Relaxed surfaces of CoNi3Te8 (R-3)

Miller indices refer to the conventional cell with roughly a = 9.0 Å, c = 11.0 Å. A slab's termination, or an adsorbate's site, needn't be the most stable one. Unless it was free, the lattice is the bulk crystal's, which may come from another functional.

A (10-11) slab (2 Co, 6 Ni and 16 Te atoms, net moment 3.2 μB), relaxed in r2SCAN with the first 12 atoms held:
24
Lattice="6.445 0 0 -0.0302 6.4814 0 0 0 25.5434" pbc="T T F"
Te 0.799 0.82 10.29
Te 4.016 2.427 10.331
Ni 3.212 0.009 11.146
Ni 6.419 3.25 11.146
Te 2.377 4.073 11.961
Te 5.595 5.68 12.002
Te 2.341 0.823 13.542
Te 5.61 2.401 13.546
Co 6.423 0.018 14.352
Ni 3.186 3.259 14.352
Te 0.762 4.117 15.158
Te 4.03 5.695 15.162
Te 2.275 0.889 7.042
Te 5.495 2.348 7.053
Co 0.005 0.07 7.988
Ni 3.193 3.143 8.03
Te 0.772 4.079 8.478
Te 3.996 5.648 8.49
Te 0.763 0.849 16.944
Te 3.94 2.425 17.011
Ni 6.373 3.41 17.447
Ni 3.135 6.424 17.437
Te 2.231 4.222 18.448
Te 5.389 5.654 18.435

A (11-23) slab (4 Co, 12 Ni and 32 Te atoms, net moment 2.1 μB), relaxed in r2SCAN with the first 20 atoms held:
48
Lattice="6.445 0 0 -0.0388 14.4456 0 0 0 24.7359" pbc="T T F"
Te 0.732 6.293 10.078
Te 2.317 13.481 10.071
Ni 3.16 1.563 10.414
Co 6.363 8.786 10.414
Te 5.549 11.279 10.749
Te 5.573 0.457 10.82
Te 3.964 4.092 10.757
Te 4 7.706 10.782
Ni 6.367 4.467 11.852
Ni 3.125 11.69 11.852
Te 2.289 1.229 12.922
Te 2.326 4.843 12.948
Te 0.717 8.478 12.884
Te 0.701 12.101 12.955
Co 6.372 0.149 13.291
Ni 3.13 7.371 13.291
Te 5.558 2.641 13.626
Te 3.934 9.899 13.634
Te 5.543 6.265 13.697
Te 3.97 13.514 13.659
Te 2.175 4.126 7.249
Te 0.507 0.63 7.277
Te 2.644 7.881 7.295
Te 0.964 11.364 7.267
Te 3.985 1.985 7.824
Te 5.621 9.185 7.844
Co 6.323 3.042 7.885
Te 5.495 5.417 7.889
Ni 3.293 10.278 7.914
Te 4.098 12.651 7.881
Ni 3.135 5.931 9.034
Ni -0.036 13.129 9.043
Te 0.771 2.676 10.153
Te 2.263 9.878 10.151
Ni 3.196 3.048 14.687
Ni 6.249 10.312 14.69
Te 2.584 7.207 15.81
Te 0.405 14.432 15.805
Co 0.194 6.154 15.922
Ni 2.788 13.333 15.889
Ni 5.774 2.305 16.078
Ni 3.657 9.54 16.089
Te 1.263 3.837 16.351
Te 1.71 11.048 16.381
Te 4.797 11.874 16.545
Te 3.559 1.229 16.565
Te 4.617 4.648 16.574
Te 5.87 8.465 16.596

A (3-1-21) slab (4 Co, 12 Ni and 32 Te atoms, net moment 2 μB), relaxed in r2SCAN with the first 21 atoms held:
48
Lattice="6.445 0 0 -0.082 14.4784 0 0 0 24.6724" pbc="T T F"
Te 5.61 4.635 10.024
Te 4.03 8.304 10.014
Te 5.625 1.08 10.057
Ni 3.186 5.762 10.366
Ni 6.367 13.001 10.366
Te 2.341 3.219 10.719
Te 0.762 6.888 10.709
Te 0.747 10.443 10.675
Te 2.326 14.1 10.732
Co 6.423 2.856 11.802
Ni 3.16 10.095 11.802
Te 4.061 2.493 12.884
Te 3.994 6.091 12.871
Te 5.573 9.747 12.928
Te 5.558 13.303 12.894
Ni 6.397 7.19 13.237
Ni 3.134 14.429 13.237
Te 0.777 4.632 13.546
Te 0.792 1.077 13.579
Te 2.356 8.288 13.603
Te 2.289 11.886 13.589
Te 4.207 3.171 7.195
Te 5.851 6.72 7.25
Te 5.4 10.346 7.278
Te 3.665 13.883 7.25
Te 2.443 5.345 7.729
Te 0.73 12.563 7.714
Te 0.899 1.882 7.826
Ni 0.123 4.283 7.786
Te 2.202 9.064 7.86
Ni 3.026 11.457 7.866
Ni 3.243 1.397 8.986
Co 6.366 8.628 9.024
Te 4.01 11.888 10.118
Ni 3.106 4.257 14.635
Co 0.001 11.504 14.594
Te 3.714 0.131 15.77
Ni 6.089 1.187 15.846
Te 5.862 7.327 15.773
Ni 3.495 8.452 15.829
Co 0.548 4.995 15.969
Ni 2.583 12.273 16.022
Te 5.026 3.492 16.324
Te 4.549 10.767 16.269
Te 1.419 9.926 16.424
Te 2.74 6.103 16.509
Te 0.348 13.32 16.498
Te 1.626 2.663 16.55

A (10-14) slab (8 Co, 24 Ni and 64 Te atoms, net moment 0.4 μB), relaxed in r2SCAN:
96
Lattice="9.1191 0 0 0.108 22.3186 0 0 0 24.7881" pbc="T T F"
Te 3.42 5.115 7.849
Te 4.601 7.66 7.757
Te 4.805 19.263 7.765
Te 0.708 2.003 7.878
Te 1.32 14.204 7.855
Te 3.47 16.11 7.873
Te 1.844 20.713 7.909
Te 9.03 5.964 8.342
Te 9.129 17.324 8.293
Te 6.494 0.337 8.367
Te 6.594 3.222 8.355
Te 6.822 14.485 8.514
Ni 2.419 18.319 8.506
Ni 4.22 21.579 8.521
Te 6.876 11.716 8.572
Ni 2.211 7.179 8.726
Ni 6.947 18.463 8.824
Ni 6.889 7.231 8.863
Co 9.063 22.081 8.91
Te 1.372 9.571 8.992
Te 3.504 12.726 9.011
Te 3.226 1.521 9.146
Ni 8.973 3.665 9.717
Co 4.47 3.756 9.786
Co 4.604 14.944 9.89
Ni 9.136 15.061 9.851
Te 8.08 8.852 10.327
Te 8.115 20.142 10.25
Te 5.714 17.178 10.543
Te 5.683 5.937 10.568
Te 9.103 1.301 10.924
Te 4.699 9.782 10.925
Ni 6.715 0.036 11.011
Ni 2.417 11.181 10.958
Te 9.162 12.623 11.02
Te 4.541 21.044 11.001
Ni 6.905 11.244 11.092
Te 2.349 18.273 11.076
Ni 2.331 0.25 11.249
Te 2.32 4.135 11.18
Te 2.283 6.958 11.235
Te 2.395 15.388 11.198
Te 5.685 2.35 11.593
Te 5.771 13.617 11.748
Te 8.058 5.036 11.809
Te 8.114 16.363 11.84
Co 0.143 18.758 12.33
Ni 4.645 7.499 12.407
Ni 4.631 18.657 12.381
Co 9.134 7.398 12.458
Te 1.162 9.792 12.948
Te 3.506 12.539 13.04
Te 1.219 21.12 12.979
Te 3.484 1.487 13.195
Ni 6.837 3.588 13.54
Te 6.882 10.768 13.59
Te 6.994 19.198 13.553
Te 6.957 22.02 13.608
Te 6.928 7.883 13.712
Ni 2.372 14.912 13.696
Ni 2.453 3.802 13.777
Te 4.736 5.112 13.788
Te 0.115 13.533 13.768
Ni 6.86 14.974 13.83
Te 0.066 2.536 13.864
Te 4.578 16.373 13.863
Te 3.563 8.977 14.245
Te 3.594 20.218 14.22
Te 1.162 6.013 14.538
Te 1.197 17.304 14.461
Ni 0.141 11.095 14.937
Co 4.673 11.211 14.898
Co 4.699 0.081 15.002
Ni 0.196 0.172 15.071
Te 5.942 2.316 15.642
Te 5.773 13.429 15.777
Te 7.905 16.585 15.796
Co 0.214 4.075 15.878
Ni 2.387 18.924 15.925
Ni 2.33 7.692 15.964
Ni 7.066 18.977 16.062
Te 2.4 14.44 16.216
Ni 5.057 4.577 16.267
Ni 6.858 7.836 16.282
Te 2.455 11.67 16.274
Te 2.574 0.615 16.433
Te 2.675 3.5 16.421
Te 0.247 20.192 16.446
Te 0.148 8.832 16.495
Te 8.461 1.834 16.91
Te 7.432 5.442 16.88
Te 5.806 10.046 16.915
Te 7.956 11.952 16.933
Te 5.857 21.041 16.939
Te 4.472 6.893 17.023
Te 4.675 18.495 17.031
